Relaxed surfaces of Sc8Hf2N9 (R-3m)

Miller indices refer to the conventional cell with roughly a = 3.2 Å, c = 77.8 Å. A slab's termination, or an adsorbate's site, needn't be the most stable one. Unless it was free, the lattice is the bulk crystal's, which may come from another functional.

A (1 0 -1 19) slab (10 Hf, 45 N and 40 Sc atoms), relaxed in r2SCAN:
95
Lattice="3.1881 0 0 -1.5941 31.2799 0 0 0 24.8463" pbc="T T F"
Hf 1.594 23.735 7.549
N 0 25.123 7.541
Sc 1.594 26.897 7.693
N 0 28.345 7.712
N 1.594 0.238 7.825
Sc 1.594 29.993 7.814
Sc 0 1.84 7.879
N 1.594 3.405 7.887
Sc 0 4.993 7.922
N 1.594 6.577 7.931
Sc 0 8.152 7.968
N 1.594 9.754 7.976
Sc 0 11.31 8.016
N 1.594 12.935 8.022
Sc 0 14.457 8.069
N 1.594 16.127 8.063
Sc 0 17.581 8.123
N 1.594 19.354 8.072
Hf 0 20.762 8.128
Hf 0 25.12 9.843
N 1.594 26.718 9.853
Sc 1.594 0.191 10.041
Sc 0 28.32 9.962
N 1.594 29.896 9.978
N 0 1.785 10.054
Sc 1.594 3.368 10.083
N 0 4.954 10.099
Sc 1.594 6.539 10.128
N 0 8.124 10.142
Sc 1.594 9.705 10.178
N 0 11.294 10.187
Sc 1.594 12.869 10.233
N 0 14.466 10.23
Sc 1.594 16.037 10.296
N 0 17.645 10.266
N 0 20.84 10.291
Sc 1.594 19.213 10.368
Hf 1.594 22.472 10.353
Hf 1.594 26.644 12.145
N 0 28.237 12.211
Sc 1.594 29.829 12.249
N 1.594 0.148 12.292
Sc 0 1.74 12.288
N 1.594 3.326 12.336
Sc 0 4.92 12.343
N 1.594 6.5 12.379
Sc 0 8.089 12.397
N 1.594 9.672 12.423
Sc 0 11.254 12.449
N 1.594 12.843 12.467
Sc 0 14.423 12.503
N 1.594 16.017 12.51
Sc 0 17.603 12.558
N 1.594 19.195 12.554
Sc 0 20.794 12.598
N 1.594 22.386 12.635
Hf 0 23.979 12.702
Sc 1.594 0.13 14.478
Hf 0 28.151 14.493
N 0 1.698 14.58
Sc 1.594 3.306 14.551
N 0 4.877 14.616
Sc 1.594 6.474 14.613
N 1.594 29.783 14.555
N 0 8.049 14.659
Sc 1.594 9.638 14.668
N 0 11.219 14.704
Sc 1.594 12.804 14.718
N 0 14.389 14.747
Sc 1.594 15.975 14.763
N 0 17.558 14.793
Sc 1.594 19.152 14.805
N 0 20.727 14.868
Sc 1.594 22.303 14.884
N 0 23.905 14.993
Hf 1.594 25.503 15.004
Sc 0 1.762 16.723
Hf 1.594 29.861 16.718
N 1.594 3.217 16.783
Sc 0 4.886 16.777
N 1.594 6.408 16.824
Sc 0 8.034 16.83
N 0 31.269 16.774
N 1.594 9.59 16.87
Sc 0 11.191 16.879
N 1.594 12.766 16.915
Sc 0 14.351 16.924
N 1.594 15.939 16.96
Sc 0 17.503 16.968
N 1.594 19.105 17.021
Sc 0 20.63 17.032
N 1.594 22.278 17.134
Sc 0 23.726 17.153
N 1.594 25.5 17.305
Hf 0 26.888 17.298
